Relaxed surfaces of Si3B4O12 (F-43c)

Miller indices refer to the conventional cell with roughly a = 13.4 Å. A slab's termination, or an adsorbate's site, needn't be the most stable one. Unless it was free, the lattice is the bulk crystal's, which may come from another functional.

A (100) slab (16 B, 48 O and 12 Si atoms), relaxed in r2SCAN+rVV10 with the first 26 atoms held:
76
Lattice="9.2961 0 0 0 9.2961 0 0 0 26.8666" pbc="T T F"
Si 2.324 2.324 11.085
Si 6.972 2.324 11.085
Si 2.324 6.972 11.085
Si 6.972 6.972 11.085
O 2.547 0.774 11.51
O 7.195 3.874 11.51
O 2.101 5.422 11.51
O 6.749 8.522 11.51
O 7.335 1.36 12.338
O 2.687 3.288 12.338
O 6.609 6.008 12.338
O 1.961 7.936 12.338
B 1.913 0 12.438
B 7.383 0 12.438
B 2.735 4.648 12.438
B 6.561 4.648 12.438
O 1.187 0.586 13.433
O 5.835 4.062 13.433
O 3.461 5.234 13.433
O 8.109 8.71 13.433
Si 0 0 14.372
Si 4.648 4.648 14.372
O 8.71 1.187 15.31
O 4.062 3.461 15.31
O 5.234 5.835 15.31
O 0.586 8.109 15.31
O 5.326 4.948 6.377
O 0.678 8.996 6.377
Si 4.909 4.71 7.8
Si 0.261 9.234 7.8
O 0.576 1.252 8.685
O 5.224 3.396 8.685
O 4.1 5.733 8.78
O 8.748 8.211 8.78
B 9.289 1.927 9.719
B 4.641 2.721 9.719
B 4.649 6.529 9.742
B 0 7.415 9.742
O 7.932 1.964 9.829
O 3.284 2.684 9.829
O 6.011 6.598 9.833
O 1.363 7.346 9.833
O 8.517 6.757 10.645
O 3.869 7.187 10.645
O 5.42 2.115 10.663
O 0.772 2.533 10.663
B 0.007 2.075 16.177
O 1.362 2.235 16.226
O 6.01 2.413 16.226
B 4.655 2.573 16.177
B 4.641 6.723 16.176
O 3.285 6.884 16.224
O 7.933 7.06 16.224
B 9.289 7.221 16.176
O 3.85 1.901 17.045
O 8.498 2.747 17.045
O 0.797 6.548 17.043
O 5.445 7.396 17.043
Si 7.023 2.231 17.495
Si 2.375 2.417 17.495
Si 6.92 6.879 17.492
Si 2.272 7.066 17.492
O 7.123 0.708 18.015
O 2.475 3.94 18.015
O 6.821 5.355 18.012
O 2.173 8.589 18.012
B 1.316 0.238 18.488
B 5.964 4.41 18.488
B 3.331 4.888 18.488
B 7.979 9.056 18.488
O 1.803 1.501 18.694
O 6.451 3.148 18.694
O 4.648 4.65 18.716
O 2.844 6.15 18.692
O 7.492 7.794 18.692
O 0 9.294 18.716

A (110) slab (24 B, 72 O and 18 Si atoms), relaxed in r2SCAN+rVV10:
114
Lattice="9.2961 0 0 0 13.1466 0 0 0 27.6641" pbc="T T F"
O 3.975 4.581 7.455
B 3.381 5.852 7.672
O 7.62 12.087 7.786
O 2.06 5.926 7.861
O 4.239 6.883 7.916
O 8.086 9.617 7.92
B 7.89 10.834 7.877
O 2.862 12.011 7.895
Si 5.166 4.134 8.396
O 0.38 7.907 8.392
O 5.446 2.624 8.611
O 7.412 7.447 8.744
O 5.613 0.285 8.839
O 0.947 0.593 8.768
B 4.78 1.353 8.784
O 3.469 1.333 8.905
B 8.463 8.412 8.914
Si 2.474 13.077 8.917
Si 1.479 6.974 9.011
O 6.018 5.209 9.122
B 4.018 7.533 9.147
Si 7.114 12.974 9.127
O 8.033 1.105 9.395
B 0.104 1.376 9.437
O 2.764 7.842 9.525
Si 6.429 6.732 9.742
O 5.077 7.605 9.983
O 0.483 2.465 10.174
O 0.99 5.998 10.223
O 8.532 8.964 10.223
O 7.234 11.832 10.252
O 2.514 12.712 10.55
O 1.088 10.811 10.778
O 7.939 4.21 11.085
O 6.998 6.384 11.199
B 1.585 5.476 11.345
B 1.915 11.776 11.308
Si 9.236 3.294 11.447
Si 9.247 9.816 11.371
B 7.369 11.728 11.622
B 7.543 5.295 11.813
O 1.135 4.311 11.889
O 2.629 6.134 11.944
O 8.128 10.734 12.141
O 6.773 12.66 12.402
O 0.622 8.823 12.467
O 8.782 2.301 12.64
O 2.08 11.826 12.682
O 7.705 5.346 13.166
O 1.435 1.174 13.299
B 0.078 1.293 13.345
B 0.194 7.915 13.382
O 3.965 0.407 13.548
Si 2.597 6.604 13.499
O 5.707 6.973 13.743
Si 2.414 13.074 13.651
O 3.543 7.877 13.796
O 8.191 7.877 13.808
O 1.059 6.973 13.862
Si 7.063 13.074 13.952
O 8.613 0.407 14.055
Si 7.246 6.604 14.105
B 4.842 7.915 14.223
O 6.083 1.174 14.304
B 4.726 1.293 14.258
O 3.057 5.345 14.438
O 6.728 11.827 14.921
O 4.134 2.301 14.963
O 5.27 8.823 15.137
O 2.126 12.66 15.201
O 3.48 10.735 15.463
O 5.784 4.311 15.714
O 7.278 6.134 15.659
B 2.896 5.295 15.79
B 2.722 11.729 15.981
Si 4.589 3.294 16.157
Si 4.599 9.817 16.233
B 6.234 5.475 16.258
B 6.563 11.776 16.295
O 2.352 6.384 16.405
O 3.292 4.21 16.518
O 5.736 10.811 16.826
O 7.162 12.713 17.053
O 5.133 2.465 17.429
O 5.639 5.998 17.381
O 3.883 8.966 17.382
O 2.586 11.833 17.352
O 0.432 7.605 17.622
Si 1.784 6.732 17.863
O 7.415 7.841 18.078
O 3.387 1.105 18.21
B 4.754 1.376 18.167
O 1.372 5.209 18.483
B 8.669 7.533 18.457
Si 2.468 12.974 18.477
Si 6.129 6.974 18.592
O 8.12 1.333 18.698
B 3.817 8.413 18.69
Si 7.125 13.077 18.686
O 0.968 0.286 18.768
O 5.598 0.594 18.837
B 0.135 1.353 18.821
O 2.768 7.446 18.861
O 0.8 2.624 18.995
Si 0.52 4.134 19.209
O 5.031 7.908 19.211
O 6.71 5.926 19.743
O 8.889 6.883 19.689
O 3.439 9.616 19.686
B 3.245 10.833 19.727
O 7.512 12.01 19.707
O 2.975 12.087 19.817
B 8.031 5.852 19.932
O 8.625 4.581 20.15

A (100) slab (16 B, 48 O and 12 Si atoms), relaxed in r2SCAN+rVV10 with the first 30 atoms held:
76
Lattice="9.2961 0 0 0 9.2961 0 0 0 25.9283" pbc="T T F"
O 2.547 0.774 10.571
O 7.195 3.874 10.571
O 2.101 5.422 10.571
O 6.749 8.522 10.571
O 7.335 1.36 11.4
O 2.687 3.288 11.4
O 6.609 6.008 11.4
O 1.961 7.936 11.4
B 1.913 0 11.499
B 7.383 0 11.499
B 2.735 4.648 11.499
B 6.561 4.648 11.499
O 1.187 0.586 12.495
O 5.835 4.062 12.495
O 3.461 5.234 12.495
O 8.109 8.71 12.495
Si 0 0 13.433
Si 4.648 4.648 13.433
O 8.71 1.187 14.372
O 4.062 3.461 14.372
O 5.234 5.835 14.372
O 0.586 8.109 14.372
B 0 1.913 15.367
B 4.648 2.735 15.367
B 4.648 6.561 15.367
B 0 7.383 15.367
O 1.36 1.961 15.466
O 6.008 2.687 15.466
O 3.288 6.609 15.466
O 7.936 7.335 15.466
Si 0 0 6.699
Si 4.648 4.648 6.699
O 0.514 1.178 7.749
O 5.162 3.47 7.749
O 4.134 5.826 7.749
O 8.782 8.118 7.749
B 9.275 1.889 8.781
B 4.627 2.759 8.781
B 4.669 6.537 8.781
B 0.021 7.407 8.781
O 7.914 1.963 8.89
O 3.266 2.686 8.89
O 6.03 6.611 8.89
O 1.382 7.334 8.89
O 5.41 2.138 9.713
O 0.762 2.51 9.713
O 8.534 6.786 9.713
O 3.886 7.158 9.713
Si 2.314 2.321 10.148
Si 6.962 2.327 10.148
Si 2.335 6.969 10.148
Si 6.983 6.975 10.148
O 3.869 2.057 16.255
O 8.517 2.591 16.255
O 0.779 6.706 16.255
O 5.427 7.239 16.255
Si 2.337 2.29 16.724
Si 6.985 2.358 16.724
Si 2.311 6.938 16.724
Si 6.959 7.006 16.724
O 6.777 0.85 17.271
O 2.129 3.798 17.271
O 7.167 5.498 17.271
O 2.519 8.446 17.271
B 1.675 0.007 17.899
B 6.323 4.641 17.899
B 2.973 4.655 17.899
B 7.621 9.289 17.899
O 1.947 1.325 17.954
O 6.595 3.323 17.954
O 2.701 5.973 17.954
O 7.349 7.971 17.954
O 8.79 0.527 18.422
O 4.142 4.121 18.422
O 5.154 5.175 18.422
O 0.506 8.769 18.422

A (531) slab (40 B, 120 O and 30 Si atoms), relaxed in r2SCAN+rVV10 with the first 63 atoms held:
190
Lattice="16.1013 0 0 -2.6835 15.8761 0 0 0 24.4378" pbc="T T F"
O 15.673 0.806 10.232
O 2.256 8.788 10.256
O 13.946 8.94 10.339
B 1.104 9.472 10.518
O 5.448 11.918 10.52
O 15.226 4.175 10.627
Si 2.684 7.258 10.584
Si 1.342 15.196 10.584
Si 9.392 15.196 10.584
O 2.792 0.37 10.67
B 11.209 1.895 10.715
O 6.161 4.298 10.694
O 7.951 9.591 10.693
O 10.972 15.545 10.702
O 5.476 8.656 10.859
B 9.155 10.194 10.911
B 2.684 1.574 11.304
O 0.238 9.01 11.466
O 1.451 2.08 11.6
B 14.522 3.575 11.629
Si 0 1.361 11.695
O 3.807 2.245 11.69
Si -1.342 9.299 11.695
Si 6.709 9.299 11.695
B 5.842 11.874 11.826
O 11.6 2.071 12.01
O 13.318 4.085 12.017
B 6.472 4.297 12.022
O 8.844 14.669 12.018
O -1.56 10.864 12.061
O 1.809 14.792 12.085
O 14.997 2.433 12.207
O 2.765 7.05 12.191
O 9.63 10.328 12.184
O 12.185 11.03 12.151
O 3.212 4.736 12.371
O 6.233 10.69 12.381
B 13.418 11.553 12.415
O 7.623 4.889 12.454
O 10.306 12.87 12.478
O 5.895 13.022 12.561
O 0.081 0.124 12.742
B 9.155 13.554 12.74
Si 4.025 3.402 12.807
Si 12.076 3.402 12.807
O 7.176 8.258 12.849
Si 10.734 11.34 12.807
O 5.605 3.751 12.925
O 10.843 4.453 12.892
B 3.158 5.977 12.937
O 14.212 8.381 12.916
O -0.1 13.673 12.915
O 13.526 12.739 13.082
B 1.104 14.276 13.133
B 10.734 5.656 13.527
O 8.289 13.093 13.688
O 9.502 6.162 13.823
Si 8.051 5.443 13.918
O 11.858 6.327 13.913
B 6.472 7.657 13.851
Si -1.342 13.381 13.918
Si 6.709 13.381 13.918
B 0.475 0.08 14.048
O 15.753 0.617 6.128
O 8.071 4.559 6.919
O 12.669 9.833 6.887
O -1.331 8.152 7.014
Si 13.142 8.266 7.107
O 0.318 9.831 7.177
Si 14.916 1.071 7.296
O 6.84 2.576 7.308
O 10.233 9.951 7.329
B 11.55 10.457 7.319
B 6.908 3.993 7.367
B -0.104 8.552 7.429
O 14.45 2.596 7.553
O 12.096 2.718 7.696
O 2.647 11.055 7.839
O 9.441 2.044 7.919
O 10.207 4.563 7.924
Si 7.926 1.65 7.986
B 13.343 3.264 7.981
B 8.877 4.838 8.018
O 11.489 11.688 7.981
B 3.269 12.257 8.021
O 0.408 12.371 7.993
O 6.011 4.648 8.125
O 0.759 7.745 8.129
O 8.687 12.199 8.09
O 4.631 12.374 8.1
Si 1.04 10.882 8.153
O 2.531 13.41 8.225
Si 10.694 3.099 8.385
Si 9.944 11.216 8.369
O 14.27 0.164 8.463
O -0.289 5.648 8.532
O 12.76 7.828 8.639
B 1.192 13.316 8.589
O 7.43 0.384 8.707
O 13.441 4.421 8.682
B 0.692 6.558 8.822
B 8.233 13.262 8.836
O 6.893 13.513 8.944
O 8.302 5.089 9.227
Si 5.411 13.029 9.363
O 9.149 14.064 9.444
Si 14.619 5.2 9.525
Si 6.688 5.257 9.507
B 3.922 15.402 9.535
O 0.734 14.059 9.612
B 13.575 7.767 9.745
O 0.774 10.522 9.713
B 14.541 0.188 9.817
O 1.591 6.31 9.82
O 6.459 6.816 9.764
O 4.13 6.941 9.918
O 9.87 10.735 9.892
O 4.539 14.283 9.929
O 2.697 15.832 9.858
O 10.75 2.966 9.98
O 11.269 0.665 10.117
O 14.038 6.557 10.198
B 5.34 7.498 10.178
O 3.443 2.925 14.217
O 3.524 6.146 14.232
B 14.541 8.422 14.244
O 6.403 14.926 14.218
O 4.045 15.276 14.249
O 12.516 2.924 14.263
O 6.94 6.498 14.376
O 5.278 8.09 14.387
O 10.816 11.109 14.406
O 1.57 14.45 14.388
O -0.406 9.068 14.576
O -1.84 14.753 14.578
B 5.314 15.678 14.606
O 11.301 8.806 14.658
O 0.581 1.221 14.761
O 4.795 1.122 14.886
O 10.698 1.596 15.012
B 3.7 1.922 15.133
O 8.224 4.31 15.058
Si 12.116 7.456 15.065
O -0.913 12.333 15.072
O 6.22 12.393 15.09
Si 2.646 15.502 15.056
O 13.697 7.867 15.152
B 11.205 10.058 15.189
O 8.173 0.954 15.279
B 11.873 2.208 15.261
Si 4.284 7.12 15.273
O 1.49 10.799 15.369
O 4.102 11.407 15.434
B 4.998 12.417 15.688
Si 0.303 9.774 15.846
O 14.597 3.891 15.941
B 9.198 4.067 16.024
O 2.807 1.637 16.097
B -1.486 11.684 16.125
Si 9.506 1.365 16.165
O 3.279 7.914 16.203
Si 1.194 1.457 16.304
O 10.132 5.062 16.261
O 5.074 6.125 16.308
Si 2.744 11.237 16.32
O 5.179 3.604 16.445
B 5.134 4.817 16.384
O 12.448 2.248 16.494
O 11.67 6.806 16.464
O 11.515 10.267 16.499
O 4.639 13.493 16.458
O 13.387 12.042 16.587
O 2.806 14.974 16.582
O 9.233 2.902 16.683
B 11.354 5.482 16.704
O 1.078 8.632 16.708
O -0.848 10.588 16.657
O 0.571 2.899 16.782
B 2.44 8.802 16.792
B 3.309 13.723 16.766
B 15.396 3.289 16.932
Si 13.342 3.514 16.974
O 2.496 12.653 17.067
O 0.813 0.27 17.272
O 9.841 0.308 17.274
O 12.305 4.705 17.298
O 2.944 9.968 17.317
Si 12.23 11.339 17.47
O 14.53 3.082 18.03
O 11.866 11.591 18.907

A (210) slab (32 B, 96 O and 24 Si atoms), relaxed in r2SCAN+rVV10 with the first 55 atoms held:
152
Lattice="13.1466 0 0 -6.5733 14.6984 0 0 0 25.5231" pbc="T T F"
O 5.32 7.79 10.625
O 6.998 3.708 10.735
Si 0 8.819 10.665
Si 6.573 8.819 10.665
O -1.253 9.848 10.704
O -2.348 11.939 10.823
B -1.353 6.484 11.01
B 5.221 6.484 11.01
O 1.253 4.449 11.105
O 4.225 10.828 11.194
O 2.348 12.699 11.203
O -0.425 7.419 11.366
O -1.253 5.209 11.485
O 1.253 9.468 11.464
B -5.221 13.573 11.53
B 1.353 13.573 11.53
O 6.149 5.95 11.856
O -4.225 10.448 11.954
Si 0 4.41 12.134
Si 6.573 4.41 12.134
Si -3.287 11.759 12.134
Si 3.287 11.759 12.134
O -6.149 14.42 12.063
O 6.998 9.098 12.205
O -4.225 13.07 12.315
O -0.425 2.869 12.413
B 1.353 9.944 12.739
B 7.926 9.944 12.739
O 5.32 3.61 12.784
O 1.253 14.049 12.805
O 6.149 1.4 12.903
O 2.348 10.818 13.066
O 4.225 12.69 13.075
O 7.827 4.37 13.164
B 5.221 2.335 13.259
B 11.794 2.335 13.259
O -2.348 11.578 13.446
O 0.425 5.111 13.534
Si 0 0 13.604
Si 6.573 0 13.604
O 11.893 1.029 13.644
O -1.253 13.669 13.565
O 0.425 9.587 13.674
O 10.798 3.12 13.763
B -1.353 12.364 13.949
B 5.221 12.364 13.949
O 7.827 10.329 14.045
O 4.225 2.009 14.134
O 2.348 3.88 14.143
O 6.149 13.299 14.306
O 1.253 0.649 14.404
O 5.32 11.088 14.425
B 1.353 4.754 14.469
B 7.926 4.754 14.469
O -0.425 11.83 14.795
O 1.292 2.095 6.759
O 6.777 1.486 7.058
O -0.147 4.383 7.206
O 7.572 9.638 7.294
O 12.23 1.802 7.524
O 6.144 4.235 7.541
B 7.399 10.794 7.632
Si 0.307 2.906 7.681
O 4.377 5.723 7.928
Si 6.685 2.804 8.047
B -0.77 5.261 8.043
B 5.723 5.468 7.961
O 7.23 12.05 7.957
B 6.058 0.832 8.083
O -2.091 5.081 8.33
O -0.694 14.202 8.268
B 11.988 0.756 8.419
O 8.873 6.565 8.385
O 1.633 12.943 8.357
O 6.287 14.412 8.431
O 6.512 6.456 8.488
O -0.059 6.258 8.65
O 8.111 3.138 8.762
B 7.689 7.063 8.848
B 0.932 7.17 8.894
O 5.677 1.85 8.973
O 2.253 6.869 8.986
O 10.932 1.065 9.124
O 2.541 4.267 9.133
Si 3.335 5.68 9.147
Si 6.656 13.035 9.12
Si 0.253 13.157 9.105
O 0.531 8.45 9.188
O 0.556 3.034 9.31
Si 9.948 5.774 9.284
O -0.501 11.716 9.387
O 7.716 8.073 9.789
O 5.334 12.414 9.835
B 8.112 3.845 9.919
B 1.454 3.897 9.862
O 6.176 10.236 9.998
O 9.119 4.717 10.218
O -5.315 13.173 10.232
O -2.436 6.824 10.266
B -1.356 11.166 10.276
B 5.217 11.155 10.325
O 4.182 5.731 10.543
O 0.403 13.86 10.611
O 8.94 1.621 14.931
O 7.014 5.617 14.999
Si 6.552 10.247 15.01
Si -0.125 10.255 15.043
Si 9.87 2.943 15.072
Si 3.315 2.96 15.069
O 6.986 0.292 15.158
O 8.921 4.244 15.266
O 6.111 8.735 15.382
O -1.404 9.4 15.56
B 1.41 1.104 15.675
B 7.928 1.125 15.685
O 1.216 5.236 15.743
O -0.645 7.175 15.82
B -1.657 8.102 15.926
O 2.372 2.012 16.002
O 4.297 3.874 16.006
O 1.002 10.372 16.216
O 10.82 2.755 16.383
O -2.91 7.76 16.358
B 5.445 8.199 16.449
O 7.198 10.803 16.475
Si -0.025 5.888 16.566
Si 6.774 5.865 16.582
O 0.564 0.649 16.659
O -1.19 4.794 16.79
O 5.527 6.903 16.772
B 5.298 3.567 16.884
O 7.779 1.497 17
B -1.326 3.455 16.985
O 6.271 4.462 17.239
O 4.706 9.06 17.239
B 7.879 9.98 17.198
O 8.071 6.517 17.266
O 5.335 2.304 17.426
B 1.324 9.802 17.374
O -0.435 2.783 17.778
Si 9.423 7.355 17.756
Si 6.432 1.208 17.858
O 0.629 8.715 17.866
O 8.461 9.111 17.857
Si -0.135 1.208 17.993
O 0.658 6.361 17.974
O 2.499 10.192 18.008
B 1.298 7.541 18.111
Si 3.512 8.973 18.317
O 2.674 7.577 18.362
O 6.224 0.127 18.887
O 12.694 0.389 19.217

A (210) slab (32 B, 96 O and 24 Si atoms), relaxed in r2SCAN+rVV10 with the first 55 atoms held:
152
Lattice="13.1466 0 0 -6.5733 14.6984 0 0 0 25.5231" pbc="T T F"
O 5.32 7.79 10.625
O 6.998 3.708 10.735
Si 0 8.819 10.665
Si 6.573 8.819 10.665
O -1.253 9.848 10.704
O -2.348 11.939 10.823
B -1.353 6.484 11.01
B 5.221 6.484 11.01
O 1.253 4.449 11.105
O 4.225 10.828 11.194
O 2.348 12.699 11.203
O -0.425 7.419 11.366
O -1.253 5.209 11.485
O 1.253 9.468 11.464
B -5.221 13.573 11.53
B 1.353 13.573 11.53
O 6.149 5.95 11.856
O -4.225 10.448 11.954
Si 0 4.41 12.134
Si 6.573 4.41 12.134
Si -3.287 11.759 12.134
Si 3.287 11.759 12.134
O -6.149 14.42 12.063
O 6.998 9.098 12.205
O -4.225 13.07 12.315
O -0.425 2.869 12.413
B 1.353 9.944 12.739
B 7.926 9.944 12.739
O 5.32 3.61 12.784
O 1.253 14.049 12.805
O 6.149 1.4 12.903
O 2.348 10.818 13.066
O 4.225 12.69 13.075
O 7.827 4.37 13.164
B 5.221 2.335 13.259
B 11.794 2.335 13.259
O -2.348 11.578 13.446
O 0.425 5.111 13.534
Si 0 0 13.604
Si 6.573 0 13.604
O 11.893 1.029 13.644
O -1.253 13.669 13.565
O 0.425 9.587 13.674
O 10.798 3.12 13.763
B -1.353 12.364 13.949
B 5.221 12.364 13.949
O 7.827 10.329 14.045
O 4.225 2.009 14.134
O 2.348 3.88 14.143
O 6.149 13.299 14.306
O 1.253 0.649 14.404
O 5.32 11.088 14.425
B 1.353 4.754 14.469
B 7.926 4.754 14.469
O -0.425 11.83 14.795
O 1.293 2.096 6.764
O 6.771 1.486 7.06
O -0.146 4.379 7.211
O 7.573 9.654 7.293
O 6.142 4.237 7.542
O 12.202 1.813 7.558
B 7.395 10.81 7.629
Si 0.299 2.896 7.685
O 4.377 5.726 7.929
Si 6.682 2.806 8.048
B -0.769 5.258 8.043
B 5.722 5.47 7.962
O 7.22 12.065 7.953
B 6.051 0.835 8.085
O -2.091 5.08 8.331
O -0.702 14.205 8.271
O 8.873 6.566 8.386
O 1.624 12.935 8.355
O 6.276 14.426 8.448
B 11.98 0.777 8.468
O 6.513 6.457 8.489
O -0.061 6.26 8.647
O 8.11 3.137 8.762
B 7.69 7.063 8.849
B 0.931 7.169 8.894
O 5.673 1.853 8.975
O 2.252 6.868 8.988
O 2.544 4.265 9.136
Si 3.334 5.679 9.148
Si 6.651 13.045 9.124
Si 0.242 13.158 9.106
O 10.958 1.071 9.227
O 0.531 8.45 9.188
O 0.559 3.031 9.314
Si 9.949 5.774 9.284
O -0.506 11.716 9.383
O 7.716 8.074 9.79
O 5.333 12.416 9.839
B 8.112 3.844 9.919
B 1.456 3.894 9.862
O 6.177 10.237 10
O 9.118 4.717 10.218
O -5.316 13.171 10.233
O -2.437 6.824 10.267
B -1.359 11.164 10.275
B 5.218 11.156 10.326
O 4.182 5.732 10.544
O 0.405 13.862 10.608
O 8.941 1.623 14.935
O 7.014 5.619 14.998
Si 6.548 10.241 15.005
Si -0.116 10.257 15.046
Si 9.871 2.944 15.073
Si 3.314 2.96 15.068
O 6.987 0.292 15.158
O 8.921 4.246 15.266
O 6.111 8.73 15.379
O -1.395 9.402 15.566
B 1.411 1.104 15.675
B 7.928 1.126 15.686
O 1.216 5.233 15.744
O -0.643 7.172 15.821
B -1.646 8.105 15.93
O 2.372 2.012 16.003
O 4.297 3.874 16.006
O 1.014 10.377 16.213
O 10.821 2.76 16.384
O -2.904 7.765 16.362
B 5.43 8.2 16.444
O 7.2 10.794 16.475
Si -0.02 5.887 16.571
Si 6.763 5.865 16.578
O 0.564 0.648 16.66
O -1.188 4.797 16.799
O 5.519 6.902 16.769
B 5.296 3.567 16.886
O 7.776 1.498 17.001
B -1.325 3.457 16.988
O 6.269 4.463 17.239
O 4.688 9.061 17.221
B 7.881 9.967 17.186
O 8.064 6.519 17.263
O 5.333 2.305 17.431
B 1.336 9.804 17.372
Si 9.396 7.383 17.735
O -0.434 2.782 17.779
O 8.468 9.092 17.84
Si 6.428 1.206 17.858
O 0.636 8.714 17.854
Si -0.131 1.209 17.994
O 0.663 6.363 17.976
O 2.502 10.195 18.015
B 1.309 7.545 18.109
Si 3.524 8.981 18.345
O 2.679 7.582 18.367
O 6.218 0.121 18.882
O 12.704 0.391 19.221
